Orthorhombic Rb2Cu2Ti2P3N from first principles

Rb2Cu2Ti2P3N was built from RbCuTiN2 (P-4m2; itself a randomly generated crystal) by replacing 75% of the N by P in an ordered pattern.

How was it computed?
Structure relaxed by PBEsol in the program Quantum ESPRESSO. Relaxed separately: the machine-learned potential MACE-MPA-0.

Computing times, on virtual CPUs of a shared server
Method | k-points | One run
PBEsol (Quantum ESPRESSO) | 6×6×6 | 3.8 min on 8 CPUs
MACE-MPA-0 | n/a | under 1 s on 1 CPU
One run is the wall time to compute the 10-atom cell from scratch, at fixed geometry with those k-points, plus any analysis of its bands, orbitals and charges, which differs between methods.

A machine-learned potential finds that this structure, once disturbed, distorts and gains at least 63 meV per atom. The formation energy's elemental references include orthorhombic P.

Where are the atoms?
The crystal is orthorhombic (Fmm2). Its primitive cell in fractional coordinates:
a, b, c = 5.506, 5.506, 8.264 Å; α, β, γ = 108.74°, 108.74°, 92.05°
P 0.9174 0.9174 0.3348
P 0.4174 0.4174 0.3348
P 0.0949 0.5949 0.6898
N 0.5653 0.0653 0.6305
Ti 0.2853 0.7853 0.5209
Ti 0.7356 0.2356 0.5209
Cu 0.2379 0.266 0.5039
Cu 0.766 0.7379 0.5039
Rb 0.9513 0.029 0.9803
Rb 0.529 0.4513 0.9803

What is known of its stability?
At 0 K, MACE-MPA-0 finds it unstable, with imaginary vibration at the zone centre (down to 40i cm⁻¹).

What does the calculation predict?
Property | PBEsol | MACE-MPA-0
Band gap (eV) | 0.52 | n/a
Formation energy (eV/atom) | −0.641 | −0.576
Volume per atom (Å³) | 22.19 | 23.33

In PBEsol the gap is direct in this ordered cell; the valence edge is mainly P p and Cu d; the conduction edge is mainly Ti d.